Relaxed structures from a DFT study of these cases:
- pseudomorphic Fe on Pd(110)
- Fe (Im-3m)

They can include metastable forms and reference structures, such as a clean host or a free molecule. Learned potentials proposed many of the starting structures, and made any amorphous part.

Whole layers (FePd11, net moment 7.9 μB), relaxed in r2SCAN+rVV10 with the first 3 atoms held:
12
Lattice="2.7509 0 0 0 3.8904 0 0 0 35.8" pbc="T T F"
Pd 0 0 2
Pd 1.375 1.945 3.376
Pd 0 0 4.751
Pd 1.375 1.945 6.139
Pd 0 0 7.507
Pd 1.375 1.945 8.888
Pd 0 0 10.269
Pd 1.375 1.945 11.655
Pd 0 0 13.037
Pd 1.375 1.945 14.419
Pd 0 0 15.934
Fe 1.375 1.945 16.862

Whole layers (FePd11, net moment 4.9 μB), relaxed in PBEsol with the first 3 atoms held:
12
Lattice="2.7403 0 0 0 3.8754 0 0 0 35.6618" pbc="T T F"
Pd 0 0 1.992
Pd 1.37 1.938 3.362
Pd 0 0 4.733
Pd 1.37 1.938 6.111
Pd 0 0 7.475
Pd 1.37 1.938 8.847
Pd 0 0 10.222
Pd 1.37 1.938 11.597
Pd 0 0 12.975
Pd 1.37 1.938 14.35
Pd 0 0 15.853
Fe 1.37 1.938 16.791

Whole layers (FePd11, net moment 5.2 μB), relaxed in rev-vdW-DF2 with the first 3 atoms held:
12
Lattice="2.769 0 0 0 3.916 0 0 0 36.0356" pbc="T T F"
Pd 0 0 2.013
Pd 1.385 1.958 3.398
Pd 0 0 4.782
Pd 1.385 1.958 6.176
Pd 0 0 7.554
Pd 1.385 1.958 8.941
Pd 0 0 10.331
Pd 1.384 1.958 11.721
Pd 0 0 13.114
Pd 1.384 1.958 14.504
Pd 0 0 16.024
Fe 1.384 1.958 16.966

Whole layers (FePd11, net moment 6.8 μB), relaxed in RPBE with the first 3 atoms held:
12
Lattice="2.8144 0 0 0 3.9801 0 0 0 36.6255" pbc="T T F"
Pd 0 0 2.046
Pd 1.407 1.99 3.453
Pd 0 0 4.86
Pd 1.407 1.99 6.279
Pd 0 0 7.677
Pd 1.407 1.99 9.088
Pd 0 0 10.502
Pd 1.407 1.99 11.916
Pd 0 0 13.329
Pd 1.407 1.99 14.749
Pd 0 0 16.302
Fe 1.407 1.99 17.231

Whole layers (Fe2Pd11, net moment 7 μB), relaxed in PBEsol with the first 3 atoms held:
13
Lattice="2.7403 0 0 0 3.8754 0 0 0 35.6618" pbc="T T F"
Pd 0 0 1.992
Pd 1.37 1.938 3.362
Pd 0 0 4.733
Pd 1.371 1.938 6.112
Pd 0.001 0 7.475
Pd 1.372 1.938 8.848
Pd 0.002 0 10.223
Pd 1.372 1.938 11.596
Pd 0.002 0 12.976
Pd 1.372 1.938 14.368
Pd 0.002 0 15.752
Fe 1.372 1.938 17.013
Fe 2.738 0 18.145

Whole layers (Fe2Pd11, net moment 7.3 μB), relaxed in rev-vdW-DF2 with the first 3 atoms held:
13
Lattice="2.769 0 0 0 3.916 0 0 0 36.0356" pbc="T T F"
Pd 0 0 2.013
Pd 1.385 1.958 3.398
Pd 0 0 4.782
Pd 1.384 1.958 6.177
Pd 0 0 7.554
Pd 1.384 1.958 8.942
Pd 2.769 0 10.331
Pd 1.384 1.958 11.719
Pd 2.768 0 13.113
Pd 1.383 1.958 14.52
Pd 2.767 0 15.919
Fe 1.381 1.958 17.188
Fe 2.756 0 18.335

Whole layers (Fe2Pd11, net moment 9.6 μB), relaxed in RPBE with the first 3 atoms held:
13
Lattice="2.8144 0 0 0 3.9801 0 0 0 36.6255" pbc="T T F"
Pd 0 0 2.046
Pd 1.407 1.99 3.453
Pd 0 0 4.86
Pd 1.408 1.99 6.281
Pd 0.001 0 7.678
Pd 1.409 1.99 9.09
Pd 0.003 0 10.504
Pd 1.41 1.99 11.915
Pd 0.004 0 13.335
Pd 1.411 1.99 14.768
Pd 0.005 0 16.194
Fe 1.411 1.99 17.471
Fe 2.809 0 18.64

Whole layers (Fe2Pd11, net moment 10.7 μB), relaxed in r2SCAN+rVV10 with the first 3 atoms held:
13
Lattice="2.7509 0 0 0 3.8904 0 0 0 35.8" pbc="T T F"
Pd 0 0 2
Pd 1.375 1.945 3.376
Pd 0 0 4.751
Pd 1.375 1.945 6.141
Pd 0 0 7.506
Pd 1.375 1.945 8.886
Pd 0 0 10.271
Pd 1.375 1.945 11.643
Pd 0 0 13.047
Pd 1.375 1.945 14.421
Pd 0 0 15.912
Fe 1.375 1.945 16.936
Fe 1.375 0 18.309

Whole layers (Fe2Pd11, net moment 10.7 μB), relaxed in r2SCAN+rVV10 with the first 3 atoms held:
13
Lattice="2.7509 0 0 0 3.8904 0 0 0 35.8" pbc="T T F"
Pd 0 0 2
Pd 1.375 1.945 3.376
Pd 0 0 4.751
Pd 1.375 1.945 6.143
Pd 0 0 7.507
Pd 1.375 1.945 8.894
Pd 0 0 10.271
Pd 1.375 1.945 11.654
Pd 0 0 13.036
Pd 1.375 1.945 14.44
Pd 0 0 15.762
Fe 0 1.945 17.245
Fe 1.375 0 18.03

Whole layers (Fe2Pd11, net moment 10.8 μB), relaxed in r2SCAN+rVV10 with the first 3 atoms held:
13
Lattice="2.7509 0 0 0 3.8904 0 0 0 35.8" pbc="T T F"
Pd 0 0 2
Pd 1.375 1.945 3.376
Pd 0 0 4.751
Pd 1.375 1.945 6.143
Pd 0 0 7.508
Pd 1.375 1.945 8.897
Pd 0 0 10.27
Pd 1.375 1.945 11.661
Pd 0 0 13.036
Pd 1.375 1.945 14.461
Pd 0 0 15.776
Fe 0 1.945 17.161
Fe 0 0 18.533

Whole layers (Fe2Pd11, net moment 10.9 μB), relaxed in r2SCAN+rVV10 with the first 3 atoms held:
13
Lattice="2.7509 0 0 0 3.8904 0 0 0 35.8" pbc="T T F"
Pd 0 0 2
Pd 1.375 1.945 3.376
Pd 0 0 4.751
Pd 1.375 1.945 6.142
Pd 0 0 7.508
Pd 1.375 1.945 8.891
Pd 0 0 10.273
Pd 1.376 1.945 11.654
Pd 0 0 13.045
Pd 1.376 1.945 14.445
Pd 0 3.89 15.846
Fe 1.382 1.945 17.095
Fe 0.029 0 18.257

Whole layers (Fe3Pd11, net moment 9.7 μB), relaxed in PBEsol with the first 3 atoms held:
14
Lattice="2.7403 0 0 0 3.8754 0 0 0 35.6618" pbc="T T F"
Pd 0 0 1.992
Pd 1.37 1.938 3.362
Pd 0 0 4.733
Pd 1.369 1.938 6.112
Pd 2.737 0 7.475
Pd 1.366 1.938 8.849
Pd 2.734 0 10.221
Pd 1.361 1.938 11.595
Pd 2.731 0 12.977
Pd 1.357 1.938 14.354
Pd 2.733 0 15.777
Fe 1.476 1.938 16.939
Fe 0.615 0 18.229
Fe 2.187 1.938 19.134

Whole layers (Fe3Pd11, net moment 10.2 μB), relaxed in rev-vdW-DF2 with the first 3 atoms held:
14
Lattice="2.769 0 0 0 3.916 0 0 0 36.0356" pbc="T T F"
Pd 0 0 2.013
Pd 1.385 1.958 3.398
Pd 0 0 4.782
Pd 1.383 1.958 6.177
Pd 2.767 0 7.554
Pd 1.382 1.958 8.943
Pd 2.765 0 10.33
Pd 1.379 1.958 11.717
Pd 2.762 0 13.116
Pd 1.373 1.958 14.507
Pd 2.763 0 15.948
Fe 1.494 1.958 17.116
Fe 0.621 0 18.419
Fe 2.206 1.958 19.33

Whole layers (Fe3Pd11, net moment 12.2 μB), relaxed in RPBE with the first 3 atoms held:
14
Lattice="2.8144 0 0 0 3.9801 0 0 0 36.6255" pbc="T T F"
Pd 0 0 2.046
Pd 1.407 1.99 3.453
Pd 0 0 4.86
Pd 1.407 1.99 6.28
Pd 2.814 0 7.677
Pd 1.406 1.99 9.09
Pd 2.812 0 10.501
Pd 1.405 1.99 11.912
Pd 2.813 0 13.335
Pd 1.398 1.99 14.754
Pd 2.811 0 16.218
Fe 1.533 1.99 17.4
Fe 0.625 0 18.73
Fe 2.222 1.99 19.672

Whole layers (Fe3Pd11, net moment 13.3 μB), relaxed in r2SCAN+rVV10 with the first 3 atoms held:
14
Lattice="2.7509 0 0 0 3.8904 0 0 0 35.8" pbc="T T F"
Pd 0 0 2
Pd 1.375 1.945 3.376
Pd 0 0 4.751
Pd 1.375 1.945 6.141
Pd 2.75 0 7.506
Pd 1.374 1.945 8.888
Pd 2.749 0 10.27
Pd 1.373 1.945 11.644
Pd 2.747 0 13.045
Pd 1.371 1.945 14.422
Pd 2.746 0 15.906
Fe 1.371 1.945 16.957
Fe 1.37 0 18.395
Fe 2.745 1.945 19.122

Whole layers (Fe3Pd11, net moment 13.6 μB), relaxed in r2SCAN+rVV10 with the first 3 atoms held:
14
Lattice="2.7509 0 0 0 3.8904 0 0 0 35.8" pbc="T T F"
Pd 0 0 2
Pd 1.375 1.945 3.376
Pd 0 0 4.751
Pd 1.375 1.945 6.141
Pd 0 0 7.506
Pd 1.375 1.945 8.888
Pd 0 0 10.271
Pd 1.375 1.945 11.644
Pd 0 0 13.047
Pd 1.375 1.945 14.414
Pd 0 0 15.912
Fe 1.375 1.945 16.943
Fe 1.375 0 18.3
Fe 1.375 1.945 19.566

Whole layers (Fe3Pd11, net moment 13.5 μB), relaxed in r2SCAN+rVV10 with the first 3 atoms held:
14
Lattice="2.7509 0 0 0 3.8904 0 0 0 35.8" pbc="T T F"
Pd 0 0 2
Pd 1.375 1.945 3.376
Pd 0 0 4.751
Pd 1.375 1.945 6.141
Pd 0 0 7.505
Pd 1.375 1.945 8.892
Pd 0 0 10.267
Pd 1.375 1.945 11.652
Pd 0 0 13.028
Pd 1.375 1.945 14.445
Pd 0 0 15.743
Fe 0 1.945 17.245
Fe 1.375 0 18.024
Fe 1.375 1.945 19.363

Whole layers (Fe3Pd11, net moment 13.6 μB), relaxed in r2SCAN+rVV10 with the first 3 atoms held:
14
Lattice="2.7509 0 0 0 3.8904 0 0 0 35.8" pbc="T T F"
Pd 0 0 2
Pd 1.375 1.945 3.376
Pd 0 0 4.751
Pd 1.376 1.945 6.14
Pd 0.001 0 7.505
Pd 1.377 1.945 8.889
Pd 0.001 0 10.268
Pd 1.375 1.945 11.648
Pd 0 0 13.041
Pd 1.385 1.945 14.429
Pd 0.006 0 15.862
Fe 1.253 1.945 17.021
Fe 2.197 0 18.346
Fe 0.644 1.945 19.317

Whole layers (Fe3Pd11, net moment 13.4 μB), relaxed in r2SCAN+rVV10 with the first 3 atoms held:
14
Lattice="2.7509 0 0 0 3.8904 0 0 0 35.8" pbc="T T F"
Pd 0 0 2
Pd 1.375 1.945 3.376
Pd 0 0 4.751
Pd 1.375 1.945 6.141
Pd 0 0 7.504
Pd 1.375 1.945 8.893
Pd 0 0 10.263
Pd 1.375 1.945 11.654
Pd 0 0 13.026
Pd 1.375 1.945 14.455
Pd 0 0 15.756
Fe 0 1.945 17.129
Fe 0 0 18.556
Fe 1.375 1.945 19.25

Whole layers (Fe3Pd11, net moment 13.6 μB), relaxed in r2SCAN+rVV10 with the first 3 atoms held:
14
Lattice="2.7509 0 0 0 3.8904 0 0 0 35.8" pbc="T T F"
Pd 0 0 2
Pd 1.375 1.945 3.376
Pd 0 0 4.751
Pd 1.375 1.945 6.14
Pd 0 0 7.504
Pd 1.375 1.945 8.893
Pd 0 0 10.264
Pd 1.375 1.945 11.654
Pd 0 0 13.03
Pd 1.375 1.945 14.454
Pd 0 0 15.766
Fe 0 1.945 17.14
Fe 0 0 18.487
Fe 0 1.945 19.753

Whole layers (Fe3Pd11, net moment 13.6 μB), relaxed in r2SCAN+rVV10 with the first 3 atoms held:
14
Lattice="2.7509 0 0 0 3.8904 0 0 0 35.8" pbc="T T F"
Pd 0 0 2
Pd 1.375 1.945 3.376
Pd 0 0 4.751
Pd 1.375 1.945 6.141
Pd 0 0 7.505
Pd 1.376 1.945 8.889
Pd 0.002 0 10.268
Pd 1.379 1.945 11.648
Pd 0.004 0 13.041
Pd 1.372 1.945 14.429
Pd 0.001 3.89 15.862
Fe 1.505 1.945 17.021
Fe 0.559 3.89 18.344
Fe 2.113 1.945 19.317

Whole layers (FePd11, net moment 7.8 μB), relaxed in r2SCAN+rVV10 with the first 3 atoms held:
12
Lattice="2.7509 0 0 0 3.8904 0 0 0 35.8" pbc="T T F"
Pd 0 0 2
Pd 1.375 1.945 3.376
Pd 0 0 4.751
Pd 1.375 1.945 6.142
Pd 0 0 7.508
Pd 1.375 1.945 8.898
Pd 0 0 10.276
Pd 1.375 1.945 11.66
Pd 0 0 13.05
Pd 1.375 1.945 14.428
Fe 0 0 15.668
Pd 1.375 1.945 17.027

Whole layers (FePd11, net moment 4.9 μB), relaxed in PBEsol with the first 3 atoms held:
12
Lattice="2.7403 0 0 0 3.8754 0 0 0 35.6618" pbc="T T F"
Pd 0 0 1.992
Pd 1.37 1.938 3.362
Pd 0 0 4.733
Pd 1.37 1.938 6.112
Pd 0 0 7.476
Pd 1.37 1.938 8.855
Pd 0 0 10.227
Pd 1.37 1.938 11.6
Pd 0 0 12.984
Pd 1.37 1.938 14.35
Fe 0 0 15.596
Pd 1.37 1.938 16.923

Whole layers (FePd11, net moment 5.4 μB), relaxed in rev-vdW-DF2 with the first 3 atoms held:
12
Lattice="2.769 0 0 0 3.916 0 0 0 36.0356" pbc="T T F"
Pd 0 0 2.013
Pd 1.385 1.958 3.398
Pd 0 0 4.782
Pd 1.385 1.958 6.177
Pd 0 0 7.554
Pd 1.385 1.958 8.948
Pd 0 0 10.335
Pd 1.385 1.958 11.722
Pd 0 0 13.121
Pd 1.385 1.958 14.502
Fe 0 0 15.749
Pd 1.385 1.958 17.103

Whole layers (FePd11, net moment 6.9 μB), relaxed in RPBE with the first 3 atoms held:
12
Lattice="2.8144 0 0 0 3.9801 0 0 0 36.6255" pbc="T T F"
Pd 0 0 2.046
Pd 1.407 1.99 3.453
Pd 0 0 4.86
Pd 1.407 1.99 6.28
Pd 0 0 7.678
Pd 1.407 1.99 9.097
Pd 0 0 10.507
Pd 1.407 1.99 11.919
Pd 0 0 13.342
Pd 1.407 1.99 14.749
Fe 0 0 15.997
Pd 1.407 1.99 17.39
